Relaxed structures: Fm-3m Al(111) on R-3m PtCoO2(0001)

1 cell of Al(111) on 1 of PtCoO2(0001), with [1-10] along [1-210]; the film is strained by +0.1% and +0.1% in the plane and +0.1% along its normal. The learned potential PET-MAD placed the film on the substrate, for up to three pairs of terminations. DFT then relaxed up to 6 Å on each side of the interface, with the rest of the substrate held and the rest of the film rigid, and the same atoms of each slab alone.

The interface (6 Al, 2 Co, 4 O and 2 Pt atoms), relaxed in r2SCAN+rVV10:
14
Lattice="2.8154 0 0 -1.4077 2.4382 0 0 0 38.4" pbc="T T F"
O 1.41 0.813 7.588
Co 0.002 1.625 8.458
O -1.406 2.436 9.455
Pt 1.407 2.437 11.425
O 2.812 0 13.427
Co 1.404 0.813 14.392
O -0.004 1.626 15.352
Pt -0.013 1.632 17.514
Al 1.396 0.819 19.419
Al 2.805 0.006 21.703
Al 0.013 1.619 24.02
Al 1.42 0.806 26.318
Al -1.394 2.427 28.613
Al 0.011 1.61 30.93

The slab of R-3m PtCoO2(0001) alone (2 Co, 4 O and 2 Pt atoms), relaxed in r2SCAN+rVV10:
8
Lattice="2.8154 0 0 -1.4077 2.4382 0 0 0 23.04" pbc="T T F"
O 1.41 0.813 6.593
Co 0.002 1.625 7.463
O -1.406 2.436 8.459
Pt 1.407 2.437 10.43
O 1.407 2.435 12.433
Co 1.406 0.81 13.407
O -0.001 1.623 14.369
Pt -0.002 1.624 16.417

The strained slab of Fm-3m Al(111) alone (6 Al atoms), relaxed in r2SCAN+rVV10:
6
Lattice="2.8154 0 0 -1.4077 2.4382 0 0 0 25.6" pbc="T T F"
Al 1.396 0.827 7.039
Al 2.805 0.012 9.357
Al -0.013 1.638 11.651
Al 1.395 0.825 13.95
Al 2.804 0.008 16.244
Al -0.015 1.629 18.561
